Relaxed structures from a DFT study of P on Si's site at the Si core of the basal 30° Shockley partial in SiC (P63mc)

They can include metastable forms and reference structures, such as a clean host or a free molecule. Learned potentials proposed many of the starting structures, and made any amorphous part.

The defect in the perfect supercell (C448PSi447, charge -1), relaxed in r2SCAN:
896
Lattice="18.6574 -20.1532 -1.5388 18.6574 20.1532 1.5388 0 0 12.3107" pbc="T T T"
Si 17.759 -17.641 0.014
C 17.77 -15.753 -0.012
Si 15.988 -15.119 -0.005
Si 21.32 -15.119 -0.004
C 15.993 -13.232 -0.001
C 21.321 -13.232 -0.003
Si 14.215 -12.598 0
Si 19.546 -12.597 -0.001
Si 24.877 -12.596 -0.001
C 14.217 -10.704 0.002
C 19.547 -10.704 0.002
C 24.878 -10.703 0.002
Si 10.662 -10.078 0.002
Si 15.993 -10.078 0.002
Si 21.324 -10.079 0.002
Si 26.655 -10.078 0.002
C 10.661 -8.19 0
C 15.992 -8.191 0
C 21.323 -8.191 0
C 26.654 -8.19 0.001
Si 7.107 -7.559 0
Si 12.438 -7.559 0
Si 17.769 -7.559 0
Si 23.1 -7.559 0
Si 28.43 -7.559 0
C 7.104 -5.664 -0.003
C 12.436 -5.664 -0.003
C 17.767 -5.665 -0.002
C 23.098 -5.665 -0.002
C 28.429 -5.664 -0.002
Si 5.329 -5.041 -0.003
Si 10.659 -5.041 -0.003
Si 15.991 -5.041 -0.002
Si 21.322 -5.041 -0.002
Si 26.652 -5.04 -0.002
Si 31.981 -5.042 -0.002
C 5.329 -3.151 -0.001
C 10.66 -3.152 -0.001
C 15.991 -3.152 0
C 21.323 -3.152 0
C 26.654 -3.152 0.001
C 31.985 -3.151 0.001
Si 3.557 -2.521 0
Si 8.884 -2.52 -0.001
Si 14.215 -2.521 0
Si 19.546 -2.521 0
Si 24.877 -2.52 0.001
Si 30.207 -2.52 0.002
C 3.558 -0.625 0.005
C 8.885 -0.626 0.002
C 14.216 -0.626 0.001
C 19.547 -0.626 0.002
C 24.879 -0.626 0.003
C 30.214 -0.625 0.006
C 35.604 -0.605 0.008
P 0.003 0.002 0.006
Si 5.34 0.001 0.002
Si 10.662 -0.002 0.001
Si 15.993 -0.002 0.001
Si 21.324 -0.002 0.002
Si 26.656 -0.001 0.004
Si 31.988 0.002 0.006
C 18.658 -18.266 1.54
Si 20.437 -17.634 1.541
C 15.102 -15.741 1.534
C 20.432 -15.743 1.533
Si 18.656 -15.119 1.534
C 13.326 -13.228 1.539
C 18.656 -13.232 1.536
C 23.987 -13.228 1.537
Si 16.88 -12.598 1.539
Si 22.211 -12.598 1.537
C 11.551 -10.703 1.541
C 16.882 -10.704 1.541
C 22.212 -10.704 1.54
Si 13.328 -10.078 1.541
Si 18.658 -10.078 1.54
Si 23.989 -10.078 1.54
C 7.996 -8.189 1.539
C 13.327 -8.19 1.539
C 18.657 -8.191 1.539
C 23.988 -8.19 1.539
C 29.319 -8.19 1.54
Si 9.772 -7.559 1.538
Si 15.103 -7.559 1.538
Si 20.434 -7.56 1.539
Si 25.765 -7.559 1.539
C 9.77 -5.664 1.536
C 15.102 -5.665 1.536
C 20.433 -5.665 1.537
C 25.764 -5.664 1.537
C 31.094 -5.664 1.536
Si 7.994 -5.04 1.536
Si 13.325 -5.04 1.536
Si 18.656 -5.041 1.537
Si 23.987 -5.04 1.537
Si 29.317 -5.04 1.537
C 7.994 -3.152 1.538
C 13.326 -3.152 1.538
C 18.657 -3.152 1.539
C 23.988 -3.152 1.54
C 29.32 -3.151 1.54
Si 6.219 -2.521 1.539
Si 11.549 -2.52 1.538
Si 16.88 -2.521 1.539
Si 22.211 -2.521 1.539
Si 27.542 -2.52 1.54
Si 32.872 -2.521 1.539
C 0.861 -0.607 1.493
C 6.219 -0.626 1.542
C 11.55 -0.626 1.54
C 16.881 -0.626 1.54
C 22.213 -0.626 1.541
C 27.546 -0.626 1.543
C 32.889 -0.626 1.538
Si 2.678 0.009 1.533
Si 7.998 -0.001 1.541
Si 13.327 -0.002 1.54
Si 18.658 -0.002 1.541
Si 23.99 -0.002 1.542
Si 29.322 -0.001 1.543
C 2.666 1.887 1.538
C 7.996 1.887 1.538
C 13.327 1.887 1.538
C 18.657 1.886 1.539
C 23.988 1.887 1.54
C 29.319 1.887 1.541
C 34.649 1.888 1.541
Si 4.448 2.521 1.537
Si 9.774 2.518 1.538
Si 15.103 2.517 1.538
Si 20.434 2.517 1.539
Si 25.765 2.517 1.54
Si 31.093 2.519 1.541
C 4.439 4.412 1.533
C 9.771 4.412 1.535
C 15.102 4.412 1.536
C 20.433 4.412 1.537
C 25.763 4.412 1.537
C 31.093 4.413 1.536
Si 7.995 5.037 1.535
Si 13.325 5.036 1.536
Si 18.656 5.035 1.537
Si 23.987 5.036 1.538
Si 29.316 5.037 1.537
C 7.996 6.925 1.538
C 13.326 6.925 1.538
C 18.657 6.925 1.539
C 23.987 6.925 1.539
C 29.318 6.925 1.539
Si 11.55 7.556 1.538
Si 16.88 7.555 1.539
Si 22.211 7.556 1.539
Si 27.541 7.557 1.54
C 11.551 9.451 1.541
C 16.882 9.45 1.541
C 22.212 9.451 1.541
C 27.543 9.451 1.541
Si 13.328 10.074 1.541
Si 18.658 10.073 1.541
Si 23.989 10.075 1.541
C 13.327 11.964 1.54
C 18.658 11.963 1.539
C 23.987 11.964 1.539
Si 15.103 12.593 1.539
Si 20.435 12.591 1.538
C 15.102 14.49 1.536
C 20.432 14.488 1.535
Si 18.655 15.099 1.535
C 18.657 16.993 1.539
Si 16.89 17.618 1.541
Si 18.646 -20.144 1.55
Si 34.654 0.01 1.559
Si 17.766 -17.632 3.082
C 17.766 -15.741 3.072
Si 15.989 -15.115 3.074
Si 21.322 -15.115 3.074
C 15.991 -13.228 3.077
C 21.322 -13.229 3.076
Si 14.214 -12.596 3.078
Si 19.546 -12.597 3.077
Si 24.877 -12.596 3.077
C 14.216 -10.703 3.08
C 19.547 -10.704 3.079
C 24.878 -10.702 3.08
Si 10.662 -10.078 3.08
Si 15.993 -10.078 3.08
Si 21.324 -10.079 3.079
Si 26.655 -10.078 3.079
C 10.661 -8.19 3.078
C 15.992 -8.19 3.078
C 21.323 -8.191 3.078
C 26.654 -8.19 3.078
Si 7.107 -7.559 3.077
Si 12.438 -7.559 3.077
Si 17.769 -7.559 3.077
Si 23.1 -7.559 3.078
Si 28.43 -7.559 3.078
C 7.104 -5.664 3.074
C 12.436 -5.664 3.075
C 17.767 -5.665 3.075
C 23.098 -5.665 3.076
C 28.429 -5.664 3.076
Si 5.329 -5.041 3.075
Si 10.659 -5.04 3.075
Si 15.991 -5.041 3.076
Si 21.322 -5.041 3.076
Si 26.652 -5.04 3.076
Si 31.982 -5.04 3.075
C 5.327 -3.151 3.076
C 10.66 -3.152 3.077
C 15.991 -3.152 3.077
C 21.323 -3.152 3.078
C 26.654 -3.152 3.079
C 31.986 -3.15 3.078
Si 3.552 -2.522 3.079
Si 8.884 -2.52 3.077
Si 14.215 -2.521 3.077
Si 19.546 -2.521 3.078
Si 24.877 -2.52 3.079
Si 30.208 -2.52 3.079
C 3.542 -0.627 3.076
C 8.884 -0.626 3.08
C 14.216 -0.626 3.079
C 19.547 -0.626 3.08
C 24.88 -0.626 3.081
C 30.215 -0.625 3.08
C 35.541 -0.625 3.086
Si 5.33 -0.001 3.078
Si 10.662 -0.002 3.079
Si 15.993 -0.002 3.079
Si 21.324 -0.002 3.08
Si 26.656 -0.001 3.081
Si 31.99 0 3.083
C 5.329 1.886 3.076
C 10.661 1.887 3.077
C 15.992 1.886 3.078
C 21.323 1.886 3.079
C 26.654 1.887 3.08
C 31.985 1.887 3.08
Si 7.109 2.518 3.076
Si 12.438 2.517 3.077
Si 17.769 2.517 3.078
Si 23.1 2.517 3.079
Si 28.43 2.517 3.08
Si 33.757 2.521 3.083
C 7.104 4.412 3.073
C 12.436 4.412 3.075
C 17.767 4.412 3.076
C 23.098 4.412 3.076
C 28.429 4.412 3.076
Si 5.329 5.038 3.073
Si 10.66 5.036 3.075
Si 15.991 5.036 3.076
Si 21.321 5.036 3.076
Si 26.651 5.036 3.076
Si 31.981 5.038 3.075
C 10.661 6.925 3.077
C 15.992 6.925 3.078
C 21.322 6.925 3.078
C 26.653 6.925 3.078
Si 8.885 7.556 3.077
Si 14.215 7.556 3.078
Si 19.546 7.555 3.078
Si 24.876 7.556 3.078
Si 30.206 7.557 3.078
C 8.886 9.451 3.08
C 14.217 9.451 3.08
C 19.547 9.45 3.08
C 24.877 9.451 3.08
Si 10.663 10.075 3.08
Si 15.993 10.074 3.08
Si 21.324 10.073 3.08
Si 26.654 10.075 3.08
C 15.992 11.964 3.078
C 21.323 11.963 3.078
Si 12.438 12.594 3.078
Si 17.768 12.591 3.078
Si 23.099 12.594 3.077
C 17.767 14.488 3.074
C 23.096 14.491 3.074
Si 15.991 15.111 3.074
Si 21.32 15.111 3.074
C 15.996 17.009 3.076
C 21.318 17.008 3.075
Si 19.542 17.618 3.071
C 18.659 -18.267 4.617
Si 20.436 -17.633 4.615
C 15.101 -15.74 4.612
C 20.431 -15.741 4.611
Si 18.656 -15.115 4.612
C 13.326 -13.228 4.617
C 18.656 -13.228 4.616
C 23.988 -13.228 4.615
Si 16.88 -12.596 4.616
Si 22.211 -12.597 4.615
C 11.551 -10.702 4.619
C 16.882 -10.703 4.619
C 22.212 -10.703 4.618
Si 13.327 -10.078 4.619
Si 18.658 -10.079 4.618
Si 23.989 -10.078 4.618
C 7.996 -8.19 4.616
C 13.326 -8.19 4.617
C 18.657 -8.191 4.617
C 23.988 -8.19 4.617
C 29.319 -8.189 4.617
Si 9.772 -7.559 4.616
Si 15.103 -7.559 4.616
Si 20.434 -7.56 4.616
Si 25.765 -7.559 4.617
C 9.77 -5.664 4.613
C 15.102 -5.665 4.614
C 20.433 -5.665 4.614
C 25.764 -5.664 4.615
C 31.095 -5.663 4.614
Si 7.994 -5.04 4.614
Si 13.325 -5.04 4.614
Si 18.656 -5.041 4.615
Si 23.987 -5.04 4.615
Si 29.318 -5.04 4.615
C 7.993 -3.151 4.615
C 13.325 -3.152 4.616
C 18.657 -3.152 4.616
C 23.989 -3.152 4.617
C 29.32 -3.151 4.617
Si 6.218 -2.521 4.616
Si 11.549 -2.521 4.616
Si 16.88 -2.521 4.617
Si 22.212 -2.521 4.617
Si 27.543 -2.52 4.618
Si 32.872 -2.52 4.619
C 0.891 -0.627 4.612
C 6.214 -0.626 4.617
C 11.55 -0.626 4.618
C 16.881 -0.626 4.618
C 22.213 -0.626 4.619
C 27.547 -0.626 4.62
C 32.877 -0.626 4.622
Si 2.667 0.002 4.62
Si 7.995 -0.001 4.617
Si 13.327 -0.002 4.618
Si 18.658 -0.002 4.618
Si 23.99 -0.002 4.619
Si 29.323 -0.001 4.62
Si 34.648 0.002 4.627
C 2.666 1.887 4.616
C 7.995 1.887 4.615
C 13.327 1.886 4.616
C 18.658 1.886 4.617
C 23.989 1.887 4.618
C 29.32 1.887 4.619
C 34.65 1.888 4.619
Si 4.444 2.519 4.615
Si 9.773 2.518 4.615
Si 15.103 2.517 4.616
Si 20.434 2.517 4.617
Si 25.765 2.517 4.618
Si 31.094 2.518 4.619
C 4.44 4.412 4.611
C 9.77 4.412 4.613
C 15.102 4.412 4.614
C 20.433 4.412 4.615
C 25.764 4.412 4.615
C 31.094 4.412 4.613
Si 7.995 5.037 4.613
Si 13.325 5.036 4.614
Si 18.656 5.036 4.615
Si 23.987 5.036 4.615
Si 29.317 5.037 4.615
C 7.995 6.925 4.615
C 13.326 6.925 4.616
C 18.657 6.925 4.617
C 23.988 6.925 4.617
C 29.318 6.925 4.617
Si 11.55 7.556 4.616
Si 16.88 7.556 4.617
Si 22.211 7.556 4.617
Si 27.541 7.556 4.617
C 11.551 9.451 4.619
C 16.882 9.451 4.619
C 22.212 9.45 4.619
C 27.543 9.451 4.619
Si 13.328 10.075 4.619
Si 18.659 10.074 4.619
Si 23.989 10.074 4.619
C 13.328 11.964 4.617
C 18.658 11.963 4.617
C 23.988 11.964 4.616
Si 15.104 12.594 4.616
Si 20.434 12.593 4.616
C 15.103 14.492 4.612
C 20.432 14.49 4.612
Si 18.656 15.111 4.613
C 18.658 17.008 4.613
Si 16.879 17.633 4.621
C 17.766 -15.741 6.15
Si 21.322 -15.115 6.149
Si 17.766 -17.632 6.151
Si 15.989 -15.115 6.151
C 15.991 -13.228 6.155
C 21.322 -13.229 6.154
Si 14.214 -12.596 6.156
Si 19.546 -12.597 6.155
Si 24.877 -12.596 6.154
C 14.216 -10.703 6.158
C 19.547 -10.704 6.158
C 24.878 -10.702 6.157
Si 10.662 -10.078 6.157
Si 15.993 -10.078 6.157
Si 21.324 -10.079 6.157
Si 26.655 -10.078 6.157
C 10.661 -8.19 6.155
C 15.992 -8.19 6.156
C 21.323 -8.191 6.156
C 26.654 -8.19 6.156
Si 7.107 -7.559 6.155
Si 12.438 -7.559 6.155
Si 17.769 -7.559 6.155
Si 23.1 -7.559 6.155
Si 28.431 -7.559 6.156
C 7.105 -5.664 6.152
C 12.436 -5.664 6.153
C 17.767 -5.665 6.153
C 23.098 -5.664 6.153
C 28.43 -5.664 6.153
Si 5.329 -5.041 6.152
Si 10.659 -5.04 6.153
Si 15.99 -5.041 6.153
Si 21.322 -5.041 6.154
Si 26.652 -5.04 6.154
Si 31.982 -5.041 6.153
C 5.329 -3.152 6.154
C 10.659 -3.152 6.154
C 15.991 -3.152 6.155
C 21.323 -3.152 6.156
C 26.655 -3.151 6.157
C 31.985 -3.151 6.157
Si 3.555 -2.521 6.155
Si 8.883 -2.52 6.155
Si 14.215 -2.521 6.155
Si 19.546 -2.521 6.156
Si 24.877 -2.52 6.156
Si 30.208 -2.52 6.157
C 3.552 -0.626 6.16
C 8.882 -0.626 6.157
C 14.216 -0.626 6.157
C 19.547 -0.626 6.157
C 24.88 -0.626 6.159
C 30.211 -0.626 6.161
C 35.542 -0.626 6.162
Si 0 0.001 6.161
Si 5.331 0 6.158
Si 10.661 -0.002 6.157
Si 15.993 -0.002 6.157
Si 21.324 -0.002 6.158
Si 26.657 -0.001 6.159
Si 31.985 0 6.161
C 5.33 1.887 6.154
C 10.661 1.886 6.154
C 15.992 1.886 6.155
C 21.323 1.886 6.156
C 26.654 1.887 6.158
C 31.984 1.887 6.158
Si 7.108 2.518 6.154
Si 12.438 2.517 6.154
Si 17.769 2.517 6.155
Si 23.1 2.517 6.156
Si 28.43 2.517 6.157
Si 33.758 2.519 6.157
C 7.105 4.412 6.151
C 12.436 4.412 6.152
C 17.767 4.412 6.153
C 23.098 4.412 6.154
C 28.429 4.412 6.153
Si 5.33 5.037 6.151
Si 10.66 5.036 6.152
Si 15.991 5.036 6.153
Si 21.321 5.036 6.154
Si 26.652 5.036 6.154
Si 31.981 5.037 6.153
C 10.661 6.925 6.154
C 15.992 6.925 6.155
C 21.322 6.925 6.155
C 26.653 6.925 6.156
Si 8.885 7.556 6.155
Si 14.215 7.556 6.155
Si 19.546 7.556 6.156
Si 24.876 7.556 6.156
Si 30.206 7.557 6.156
C 8.886 9.451 6.157
C 14.217 9.451 6.158
C 19.547 9.451 6.158
C 24.878 9.451 6.158
Si 10.663 10.075 6.157
Si 15.993 10.075 6.157
Si 21.324 10.074 6.157
Si 26.654 10.075 6.157
C 15.993 11.965 6.156
C 21.323 11.964 6.155
Si 12.438 12.594 6.156
Si 17.769 12.594 6.155
Si 23.1 12.593 6.155
C 17.768 14.491 6.151
C 23.097 14.489 6.152
Si 15.991 15.112 6.153
Si 21.322 15.111 6.153
C 15.993 17.003 6.156
C 21.322 17.001 6.155
Si 19.548 17.631 6.156
Si 18.647 -20.143 7.693
C 18.659 -18.266 7.694
Si 20.437 -17.633 7.689
C 15.101 -15.741 7.69
C 20.431 -15.743 7.687
Si 18.656 -15.118 7.689
C 13.326 -13.228 7.694
C 18.656 -13.231 7.695
C 23.988 -13.228 7.693
Si 16.88 -12.598 7.694
Si 22.211 -12.598 7.694
C 11.551 -10.702 7.697
C 16.882 -10.704 7.697
C 22.212 -10.704 7.697
Si 13.328 -10.078 7.696
Si 18.658 -10.079 7.696
Si 23.989 -10.078 7.696
C 7.996 -8.19 7.694
C 13.326 -8.19 7.694
C 18.657 -8.191 7.694
C 23.988 -8.19 7.694
C 29.319 -8.189 7.695
Si 9.772 -7.559 7.694
Si 15.103 -7.559 7.694
Si 20.434 -7.56 7.694
Si 25.765 -7.559 7.694
C 9.77 -5.664 7.691
C 15.102 -5.665 7.692
C 20.433 -5.665 7.692
C 25.764 -5.664 7.692
C 31.095 -5.664 7.692
Si 7.994 -5.04 7.691
Si 13.325 -5.04 7.692
Si 18.656 -5.041 7.692
Si 23.987 -5.04 7.693
Si 29.318 -5.04 7.693
C 7.994 -3.151 7.693
C 13.325 -3.152 7.693
C 18.657 -3.152 7.694
C 23.989 -3.152 7.695
C 29.32 -3.151 7.696
Si 6.218 -2.521 7.694
Si 11.549 -2.52 7.694
Si 16.88 -2.521 7.694
Si 22.212 -2.521 7.695
Si 27.543 -2.52 7.696
Si 32.872 -2.52 7.696
C 0.892 -0.627 7.71
C 6.215 -0.626 7.699
C 11.55 -0.626 7.695
C 16.881 -0.626 7.696
C 22.213 -0.626 7.697
C 27.547 -0.626 7.699
C 32.877 -0.626 7.701
Si 2.667 0.002 7.698
Si 7.995 -0.001 7.696
Si 13.327 -0.002 7.695
Si 18.658 -0.002 7.696
Si 23.99 -0.002 7.697
Si 29.323 -0.001 7.7
Si 34.648 0.002 7.695
C 2.666 1.887 7.693
C 7.995 1.887 7.693
C 13.327 1.887 7.693
C 18.657 1.886 7.695
C 23.989 1.887 7.696
C 29.32 1.887 7.697
C 34.65 1.888 7.696
Si 4.444 2.52 7.692
Si 9.773 2.518 7.693
Si 15.103 2.517 7.694
Si 20.434 2.517 7.695
Si 25.765 2.517 7.696
Si 31.094 2.518 7.696
C 4.44 4.413 7.689
C 9.77 4.412 7.69
C 15.102 4.412 7.692
C 20.433 4.412 7.692
C 25.764 4.412 7.693
C 31.094 4.412 7.691
Si 7.995 5.037 7.69
Si 13.325 5.036 7.692
Si 18.656 5.036 7.692
Si 23.987 5.036 7.693
Si 29.317 5.037 7.692
C 7.995 6.925 7.693
C 13.326 6.925 7.694
C 18.657 6.925 7.694
C 23.988 6.925 7.695
C 29.318 6.925 7.695
Si 11.55 7.556 7.694
Si 16.88 7.556 7.694
Si 22.211 7.556 7.695
Si 27.541 7.556 7.695
C 11.552 9.451 7.696
C 16.882 9.451 7.697
C 22.212 9.451 7.697
C 27.543 9.451 7.697
Si 13.328 10.075 7.696
Si 18.658 10.074 7.696
Si 23.989 10.074 7.696
C 13.328 11.964 7.695
C 18.658 11.964 7.695
C 23.988 11.963 7.694
Si 15.104 12.594 7.694
Si 20.434 12.593 7.694
C 15.103 14.49 7.691
C 20.432 14.489 7.69
Si 18.657 15.112 7.691
C 18.658 17.003 7.694
Si 16.881 17.633 7.696
Si 17.76 -17.639 9.218
C 17.769 -15.752 9.232
Si 15.988 -15.118 9.229
Si 21.32 -15.119 9.226
C 15.993 -13.231 9.233
C 21.321 -13.232 9.233
Si 14.215 -12.597 9.234
Si 19.546 -12.597 9.232
Si 24.877 -12.596 9.232
C 14.217 -10.703 9.235
C 19.547 -10.704 9.235
C 24.878 -10.703 9.235
Si 10.662 -10.078 9.235
Si 15.993 -10.079 9.235
Si 21.324 -10.079 9.235
Si 26.655 -10.078 9.235
C 10.661 -8.19 9.233
C 15.992 -8.19 9.233
C 21.323 -8.191 9.233
C 26.654 -8.19 9.234
Si 7.107 -7.559 9.233
Si 12.438 -7.559 9.233
Si 17.769 -7.559 9.233
Si 23.1 -7.559 9.233
Si 28.43 -7.559 9.233
C 7.104 -5.664 9.23
C 12.436 -5.664 9.23
C 17.767 -5.665 9.231
C 23.098 -5.665 9.231
C 28.429 -5.664 9.231
Si 5.329 -5.041 9.229
Si 10.659 -5.04 9.23
Si 15.991 -5.041 9.231
Si 21.322 -5.041 9.231
Si 26.652 -5.04 9.232
Si 31.982 -5.041 9.231
C 5.327 -3.151 9.233
C 10.66 -3.152 9.232
C 15.991 -3.152 9.233
C 21.323 -3.152 9.233
C 26.654 -3.152 9.234
C 31.987 -3.15 9.236
Si 3.553 -2.522 9.232
Si 8.884 -2.52 9.232
Si 14.215 -2.521 9.233
Si 19.546 -2.521 9.233
Si 24.877 -2.52 9.234
Si 30.208 -2.52 9.236
C 3.542 -0.626 9.244
C 8.884 -0.626 9.235
C 14.216 -0.626 9.234
C 19.547 -0.626 9.235
C 24.88 -0.626 9.236
C 30.216 -0.626 9.241
C 35.541 -0.624 9.238
Si 5.33 0 9.238
Si 10.662 -0.002 9.234
Si 15.993 -0.002 9.234
Si 21.324 -0.002 9.235
Si 26.656 -0.001 9.237
Si 31.991 0 9.24
C 5.33 1.887 9.232
C 10.661 1.887 9.232
C 15.992 1.886 9.233
C 21.323 1.886 9.234
C 26.654 1.887 9.236
C 31.986 1.887 9.237
Si 7.109 2.518 9.231
Si 12.438 2.517 9.232
Si 17.769 2.517 9.233
Si 23.1 2.517 9.234
Si 28.43 2.517 9.235
Si 33.758 2.521 9.23
C 7.104 4.412 9.229
C 12.436 4.412 9.23
C 17.767 4.412 9.231
C 23.098 4.412 9.232
C 28.429 4.412 9.231
Si 5.329 5.038 9.228
Si 10.66 5.036 9.23
Si 15.991 5.036 9.231
Si 21.321 5.036 9.232
Si 26.651 5.036 9.232
Si 31.981 5.038 9.23
C 10.661 6.925 9.232
C 15.992 6.925 9.233
C 21.322 6.925 9.233
C 26.653 6.925 9.233
Si 8.885 7.556 9.232
Si 14.215 7.556 9.233
Si 19.546 7.556 9.233
Si 24.876 7.556 9.234
Si 30.206 7.557 9.234
C 8.886 9.451 9.235
C 14.217 9.451 9.235
C 19.547 9.45 9.235
C 24.877 9.451 9.236
Si 10.663 10.075 9.235
Si 15.993 10.075 9.235
Si 21.324 10.074 9.235
Si 26.654 10.075 9.235
C 15.993 11.965 9.234
C 21.323 11.964 9.233
Si 12.438 12.594 9.233
Si 17.769 12.594 9.233
Si 23.1 12.593 9.232
C 17.768 14.491 9.23
C 23.097 14.489 9.229
Si 15.991 15.112 9.23
Si 21.322 15.111 9.229
C 15.993 17.003 9.235
C 21.322 17.001 9.232
Si 19.548 17.631 9.234
C 18.658 -18.329 10.772
Si 20.452 -17.641 10.77
C 20.424 -15.753 10.766
C 15.1 -15.743 10.767
Si 18.654 -15.116 10.766
C 13.326 -13.229 10.772
C 18.657 -13.231 10.771
C 23.988 -13.228 10.77
Si 16.88 -12.597 10.772
Si 22.212 -12.598 10.771
C 11.551 -10.703 10.774
C 16.882 -10.704 10.774
C 22.212 -10.704 10.774
Si 13.328 -10.079 10.774
Si 18.659 -10.079 10.774
Si 23.989 -10.078 10.774
C 7.996 -8.189 10.772
C 13.327 -8.19 10.772
C 18.657 -8.191 10.772
C 23.988 -8.19 10.772
C 29.319 -8.19 10.773
Si 9.773 -7.559 10.771
Si 15.103 -7.559 10.772
Si 20.434 -7.559 10.772
Si 25.765 -7.559 10.772
C 9.77 -5.664 10.769
C 15.102 -5.665 10.769
C 20.433 -5.665 10.77
C 25.764 -5.664 10.77
C 31.094 -5.664 10.769
Si 7.994 -5.041 10.769
Si 13.325 -5.04 10.77
Si 18.656 -5.041 10.77
Si 23.987 -5.04 10.77
Si 29.317 -5.04 10.77
C 7.994 -3.152 10.771
C 13.326 -3.152 10.771
C 18.657 -3.152 10.772
C 23.988 -3.152 10.773
C 29.32 -3.151 10.774
Si 6.219 -2.52 10.771
Si 11.549 -2.521 10.771
Si 16.88 -2.521 10.772
Si 22.211 -2.521 10.773
Si 27.542 -2.52 10.774
Si 32.873 -2.522 10.776
C 0.861 -0.605 10.831
C 6.219 -0.626 10.774
C 11.55 -0.626 10.773
C 16.881 -0.626 10.773
C 22.213 -0.626 10.774
C 27.546 -0.626 10.777
C 32.89 -0.626 10.786
Si 2.679 0.01 10.785
Si 7.998 -0.001 10.773
Si 13.327 -0.002 10.773
Si 18.658 -0.002 10.774
Si 23.99 -0.002 10.775
Si 29.322 -0.001 10.777
Si 34.655 0.01 10.763
C 2.667 1.888 10.771
C 7.996 1.887 10.771
C 13.327 1.887 10.771
C 18.658 1.886 10.772
C 23.988 1.887 10.774
C 29.32 1.887 10.775
C 34.65 1.888 10.774
Si 4.448 2.521 10.77
Si 9.774 2.518 10.77
Si 15.103 2.517 10.771
Si 20.434 2.517 10.772
Si 25.765 2.517 10.773
Si 31.093 2.519 10.774
C 4.439 4.412 10.767
C 9.771 4.412 10.768
C 15.102 4.412 10.769
C 20.433 4.412 10.77
C 25.763 4.412 10.77
C 31.093 4.413 10.769
Si 7.995 5.037 10.768
Si 13.325 5.036 10.769
Si 18.656 5.036 10.77
Si 23.987 5.036 10.771
Si 29.316 5.037 10.77
C 7.996 6.925 10.771
C 13.326 6.925 10.771
C 18.657 6.925 10.772
C 23.988 6.925 10.772
C 29.318 6.925 10.772
Si 11.55 7.556 10.771
Si 16.88 7.556 10.772
Si 22.211 7.556 10.772
Si 27.541 7.557 10.773
C 11.551 9.451 10.774
C 16.882 9.451 10.774
C 22.212 9.45 10.774
C 27.543 9.451 10.774
Si 13.328 10.075 10.774
Si 18.659 10.073 10.774
Si 23.989 10.074 10.774
C 13.328 11.964 10.773
C 18.658 11.963 10.772
C 23.988 11.964 10.772
Si 15.104 12.594 10.772
Si 20.434 12.593 10.771
C 15.103 14.491 10.77
C 20.432 14.49 10.768
Si 18.656 15.111 10.769
C 18.658 17.008 10.776
Si 16.88 17.633 10.771
C 5.332 1.887 12.309
C 10.661 1.887 12.31
C 15.992 1.886 12.311
C 21.323 1.886 12.312
C 26.654 1.887 12.313
C 31.985 1.888 12.314
Si 7.111 2.518 12.309
Si 12.438 2.517 12.31
Si 17.769 2.517 12.311
Si 23.1 2.517 12.312
Si 28.43 2.518 12.313
Si 33.756 2.52 12.312
C 7.105 4.412 12.306
C 12.436 4.412 12.308
C 17.767 4.412 12.309
C 23.098 4.412 12.309
C 28.428 4.412 12.309
Si 5.33 5.038 12.306
Si 10.66 5.036 12.307
Si 15.991 5.036 12.309
Si 21.321 5.036 12.309
Si 26.651 5.036 12.309
Si 31.98 5.037 12.308
C 10.661 6.925 12.31
C 15.992 6.925 12.31
C 21.322 6.925 12.311
C 26.653 6.925 12.311
Si 8.885 7.557 12.31
Si 14.215 7.556 12.311
Si 19.546 7.555 12.311
Si 24.876 7.556 12.311
Si 30.206 7.557 12.311
C 8.886 9.451 12.313
C 14.217 9.451 12.313
C 19.547 9.45 12.313
C 24.877 9.451 12.313
Si 10.663 10.075 12.313
Si 15.993 10.074 12.313
Si 21.324 10.074 12.312
Si 26.654 10.075 12.313
C 15.992 11.963 12.311
C 21.323 11.963 12.31
Si 12.438 12.594 12.311
Si 17.768 12.591 12.31
Si 23.099 12.594 12.31
C 17.767 14.488 12.306
C 23.096 14.491 12.307
Si 15.991 15.111 12.309
Si 21.32 15.111 12.307
C 15.996 17.008 12.315
C 21.318 17.008 12.311
Si 19.542 17.618 12.32
